Relaxed structures from a DFT study of SiH2 adsorbed on hydroxylated monoclinic HfO2(-111), with 2.3 terminal OH and 2.3 bridging OH per nm²

They can include metastable forms and reference structures, such as a clean host or a free molecule. Learned potentials proposed many of the starting structures, and made any amorphous part.

A slab (H14Hf36O78Si), relaxed in r2SCAN+rVV10 with the first 45 atoms held:
129
Lattice="11.8704 0 0 -4.9449 11.0328 0 0 0 28" pbc="T T F"
H 5.751 0.775 5.004
H 0.148 4.439 5
H 6.411 8.122 5.001
O 6.536 0.742 5.556
O 0.933 4.409 5.553
O 7.196 8.091 5.554
H 7.313 2.317 5.789
H 1.708 5.995 5.787
H -3.897 9.674 5.787
O 7.827 3.063 6.194
O 2.221 6.74 6.193
O -3.384 10.418 6.194
O 10.59 0.437 6.717
O 4.985 4.115 6.717
O -0.62 7.793 6.717
O 4.18 0.523 6.891
O -1.425 4.201 6.891
O 4.84 7.878 6.891
O 1.743 1.992 7.309
Hf 9.5 2.307 7.263
O 8.008 5.67 7.308
Hf 3.895 5.984 7.263
O 2.403 9.348 7.307
Hf -1.71 9.662 7.263
Hf 6.26 0.164 7.485
O 8.253 0.694 7.528
Hf 3.756 2.563 7.468
Hf 0.655 3.841 7.484
O 2.648 4.372 7.528
Hf -1.849 6.241 7.467
Hf 6.92 7.519 7.484
O -2.957 8.05 7.527
Hf 4.416 9.918 7.467
Hf 0.508 0.409 7.787
Hf 6.774 4.087 7.787
Hf 1.168 7.764 7.787
O 5.817 2.115 8.188
O 0.213 5.793 8.187
O 6.478 9.47 8.187
O -0.555 2.245 8.378
O 5.71 5.923 8.378
O 0.104 9.6 8.378
O 8.502 3.201 8.729
O 2.897 6.879 8.728
O -2.708 10.556 8.728
O 3.7 2.768 9.431
O -1.91 6.445 9.432
O 4.37 10.132 9.437
O 6.613 0.145 9.799
O 1.009 3.829 9.779
O 7.281 7.516 9.795
O 0.207 0.294 9.945
O 6.467 3.977 9.935
O 0.86 7.66 9.945
Hf 5.495 1.978 10.294
Hf -0.11 5.652 10.289
Hf 6.149 9.334 10.29
Hf -0.266 2.279 10.543
Hf 5.996 5.958 10.545
O 4.223 0.413 10.61
O -1.384 4.085 10.595
O 4.885 7.768 10.586
Hf 0.384 9.635 10.596
O 9.635 1.664 10.698
O 4.029 5.366 10.69
O -1.602 9.036 10.689
Hf -2.686 10.864 10.749
Hf 8.513 3.481 10.75
Hf 2.902 7.183 10.752
Hf 8.354 0.109 10.995
Hf 2.758 3.808 10.973
Hf -2.847 7.461 10.985
O 1.774 1.806 11.341
O 8.026 5.455 11.346
O 2.439 9.156 11.351
O 7.235 1.95 11.503
O 1.628 5.64 11.49
O -3.978 9.317 11.548
O 4.553 3.003 11.837
O -1.075 6.656 11.839
O 5.206 10.286 11.875
O -0.27 2.572 12.565
O 6.012 6.298 12.581
O 0.368 9.864 12.616
O 8.819 3.516 12.92
O 3.21 7.201 12.915
O -2.374 10.918 12.934
O 2.435 3.699 13.054
O -3.228 7.314 13.081
O 3.093 11.03 13.086
Hf 1.481 1.715 13.491
Hf 7.756 5.346 13.489
Hf 2.101 9.044 13.506
O 0.004 5.051 13.747
Hf -3.567 9.318 13.707
O 5.599 1.423 13.816
Hf 7.591 1.926 13.822
Hf 4.502 3.244 13.796
Hf 1.99 5.613 13.811
Hf -1.107 6.864 13.799
Hf 5.16 10.577 13.823
O 0.241 0.125 13.904
Hf -1.249 3.462 14.043
O 6.514 3.787 13.954
O 0.904 7.434 14.012
Hf 5.002 7.156 14.052
O 6.346 8.775 14.052
Hf -0.623 10.891 14.181
O -1.586 8.827 14.269
O 9.686 1.556 14.414
O 4.075 5.281 14.42
O 3.253 1.762 14.534
O 3.934 9.012 14.545
O -2.347 5.329 14.579
O 0.424 2.699 15.102
O 6.666 6.289 15.131
O 1.158 10.07 15.084
H 0.946 3.445 15.504
H 1.649 10.786 15.55
O 1.72 4.982 15.725
H 7.192 6.858 15.702
O 7.355 1.405 15.766
O -3.45 9.556 15.892
H 8.156 1.384 16.295
H 2.502 4.94 16.281
H -4.204 9.971 16.321
Si -1.885 10.173 16.563
H -1.377 8.956 17.275
H -2.487 10.992 17.676

A slab (H14Hf36O78Si), relaxed in r2SCAN+rVV10 with the first 45 atoms held:
129
Lattice="11.8704 0 0 -4.9449 11.0328 0 0 0 28" pbc="T T F"
H 5.751 0.775 5.004
H 0.148 4.439 5
H 6.411 8.122 5.001
O 6.536 0.742 5.556
O 0.933 4.409 5.553
O 7.196 8.091 5.554
H 7.313 2.317 5.789
H 1.708 5.995 5.787
H -3.897 9.674 5.787
O 7.827 3.063 6.194
O 2.221 6.74 6.193
O -3.384 10.418 6.194
O 10.59 0.437 6.717
O 4.985 4.115 6.717
O -0.62 7.793 6.717
O 4.18 0.523 6.891
O -1.425 4.201 6.891
O 4.84 7.878 6.891
O 1.743 1.992 7.309
Hf 9.5 2.307 7.263
O 8.008 5.67 7.308
Hf 3.895 5.984 7.263
O 2.403 9.348 7.307
Hf -1.71 9.662 7.263
Hf 6.26 0.164 7.485
O 8.253 0.694 7.528
Hf 3.756 2.563 7.468
Hf 0.655 3.841 7.484
O 2.648 4.372 7.528
Hf -1.849 6.241 7.467
Hf 6.92 7.519 7.484
O -2.957 8.05 7.527
Hf 4.416 9.918 7.467
Hf 0.508 0.409 7.787
Hf 6.774 4.087 7.787
Hf 1.168 7.764 7.787
O 5.817 2.115 8.188
O 0.213 5.793 8.187
O 6.478 9.47 8.187
O -0.555 2.245 8.378
O 5.71 5.923 8.378
O 0.104 9.6 8.378
O 8.502 3.201 8.729
O 2.897 6.879 8.728
O -2.708 10.556 8.728
O 3.69 2.74 9.436
O -1.91 6.438 9.434
O 4.355 10.115 9.429
O 6.598 0.147 9.79
O 1.011 3.808 9.789
O 7.274 7.501 9.793
O 0.211 0.298 9.935
O 6.474 3.981 9.935
O 0.864 7.656 9.941
Hf 5.491 1.976 10.295
Hf -0.112 5.649 10.292
Hf 6.149 9.332 10.297
Hf -0.267 2.265 10.547
Hf 5.995 5.954 10.542
O -1.375 4.086 10.617
O 4.884 7.769 10.626
Hf 0.387 9.628 10.588
O 4.233 0.409 10.682
O 9.624 1.689 10.66
Hf 8.515 3.5 10.748
O 4.013 5.36 10.654
Hf 2.899 7.174 10.745
O -1.587 9.025 10.658
Hf -2.689 10.831 10.758
Hf 8.357 0.13 10.969
Hf 2.758 3.799 10.977
Hf -2.846 7.469 10.988
O 1.788 1.757 11.387
O 8.044 5.476 11.365
O 2.423 9.16 11.352
O 7.236 1.96 11.495
O 1.627 5.631 11.49
O -3.965 9.313 11.499
O 4.566 3.034 11.833
O -1.053 6.667 11.844
O 5.205 10.393 11.816
O -0.273 2.519 12.574
O 5.974 6.169 12.57
O 0.307 9.781 12.638
O 8.813 3.512 12.914
O 3.188 7.184 12.906
O -2.383 10.793 13.033
O 2.423 3.678 13.055
O -3.143 7.354 13.097
O 3.088 11.027 13.062
Hf 1.473 1.664 13.517
Hf 7.734 5.357 13.51
Hf 2.108 9.022 13.489
O 6.226 8.729 13.574
O 0 5.027 13.729
O 5.614 1.45 13.754
Hf 7.614 1.937 13.806
Hf 4.502 3.272 13.789
Hf 1.992 5.593 13.808
Hf -1.087 6.795 13.816
Hf -3.704 9.263 13.821
Hf 5.129 10.56 13.78
O 0.212 0.088 13.966
Hf -1.257 3.43 14.04
O 6.529 3.789 14.009
Hf 4.994 7.15 14.009
O 0.902 7.415 14.035
Hf -0.564 10.965 14.115
O 9.671 1.555 14.401
O 4.052 5.261 14.412
O 3.274 1.756 14.52
O 3.943 9.004 14.545
O -2.337 5.295 14.574
O -1.611 8.682 14.736
O 1.229 10.12 15.006
O 0.429 2.687 15.094
O 6.671 6.404 15.071
H 0.945 3.44 15.496
H 7.134 7.179 15.492
H 1.702 10.829 15.51
O 7.341 1.391 15.743
O 1.694 4.965 15.72
O 7.65 8.769 15.704
H 8.121 1.371 16.302
H 2.456 4.942 16.304
Si -1.2 9.461 16.254
H -3.613 8.854 16.454
H -0.144 8.594 16.859
H -2.326 9.198 17.228

A slab (H14Hf36O78Si), relaxed in r2SCAN+rVV10 with the first 45 atoms held:
129
Lattice="11.8704 0 0 -4.9449 11.0328 0 0 0 28" pbc="T T F"
H 5.751 0.775 5.004
H 0.148 4.439 5
H 6.411 8.122 5.001
O 6.536 0.742 5.556
O 0.933 4.409 5.553
O 7.196 8.091 5.554
H 7.313 2.317 5.789
H 1.708 5.995 5.787
H -3.897 9.674 5.787
O 7.827 3.063 6.194
O 2.221 6.74 6.193
O -3.384 10.418 6.194
O 10.59 0.437 6.717
O 4.985 4.115 6.717
O -0.62 7.793 6.717
O 4.18 0.523 6.891
O -1.425 4.201 6.891
O 4.84 7.878 6.891
O 1.743 1.992 7.309
Hf 9.5 2.307 7.263
O 8.008 5.67 7.308
Hf 3.895 5.984 7.263
O 2.403 9.348 7.307
Hf -1.71 9.662 7.263
Hf 6.26 0.164 7.485
O 8.253 0.694 7.528
Hf 3.756 2.563 7.468
Hf 0.655 3.841 7.484
O 2.648 4.372 7.528
Hf -1.849 6.241 7.467
Hf 6.92 7.519 7.484
O -2.957 8.05 7.527
Hf 4.416 9.918 7.467
Hf 0.508 0.409 7.787
Hf 6.774 4.087 7.787
Hf 1.168 7.764 7.787
O 5.817 2.115 8.188
O 0.213 5.793 8.187
O 6.478 9.47 8.187
O -0.555 2.245 8.378
O 5.71 5.923 8.378
O 0.104 9.6 8.378
O 8.502 3.201 8.729
O 2.897 6.879 8.728
O -2.708 10.556 8.728
O 3.693 2.763 9.432
O -1.909 6.444 9.435
O 4.355 10.119 9.44
O 6.602 0.136 9.797
O 1.011 3.818 9.781
O 7.295 7.519 9.818
O 0.208 0.285 9.944
O 0.846 7.657 9.94
O 6.492 3.998 9.954
Hf 5.493 1.989 10.286
Hf -0.085 5.629 10.273
Hf 6.127 9.323 10.279
Hf -0.277 2.268 10.542
O 4.23 0.41 10.635
O -1.378 4.072 10.596
Hf 5.986 5.974 10.611
O 4.881 7.768 10.568
Hf 0.384 9.618 10.587
O 9.619 1.659 10.686
O 4.027 5.372 10.687
O -1.618 9.027 10.688
Hf -2.681 10.873 10.731
Hf 8.513 3.494 10.76
Hf 2.886 7.19 10.762
Hf 8.34 0.1 10.996
Hf 2.757 3.828 10.996
Hf -2.828 7.43 11.001
O 1.764 1.804 11.344
O 8.069 5.493 11.421
O 2.377 9.171 11.393
O 7.228 1.945 11.492
O 1.633 5.642 11.498
O -4.009 9.308 11.569
O 4.55 3.015 11.817
O -1.072 6.58 11.814
O 5.214 10.291 11.882
O -0.316 2.486 12.577
O 6.019 6.304 12.638
O 0.25 9.761 12.654
O 3.263 7.26 12.846
O 8.797 3.463 12.909
O -2.374 10.895 12.88
O 8.021 0 13.079
O 2.416 3.666 13.081
O -3.008 7.447 13.23
Hf 1.494 1.74 13.489
Hf 7.648 5.334 13.548
Hf 2.126 8.963 13.616
Hf -3.718 9.378 13.61
O 5.597 1.384 13.657
O 0.022 4.958 13.735
Hf 7.585 1.913 13.79
Hf 4.475 3.236 13.774
Hf -1.038 6.606 13.764
Hf 5.139 10.633 13.828
Hf 2.09 5.679 13.945
O 0.252 0.155 13.968
O 6.509 3.739 14.008
O 0.78 7.439 13.968
Hf -0.58 10.944 14.023
Hf -1.288 3.384 14.059
O 4.14 5.175 14.227
Hf 4.864 7.206 14.19
O 6.34 8.833 14.153
O 9.63 1.559 14.496
O 3.269 1.694 14.579
O 9.492 5.208 14.585
O 3.956 9.149 14.556
O -2.035 9.507 15.036
O 0.42 2.669 15.107
O 6.637 6.308 15.161
O 0.97 10.06 15.156
H 0.936 3.421 15.514
H 1.498 10.796 15.573
O 7.221 1.309 15.714
O 1.689 4.903 15.772
H 7.179 6.822 15.773
H -1.189 7.323 15.99
H 7.988 1.288 16.293
H 2.351 5.089 16.443
Si -1.912 8.58 16.366
O -3.41 8.04 16.784
H 7.933 8.565 17.392
H -1.237 9.264 17.482
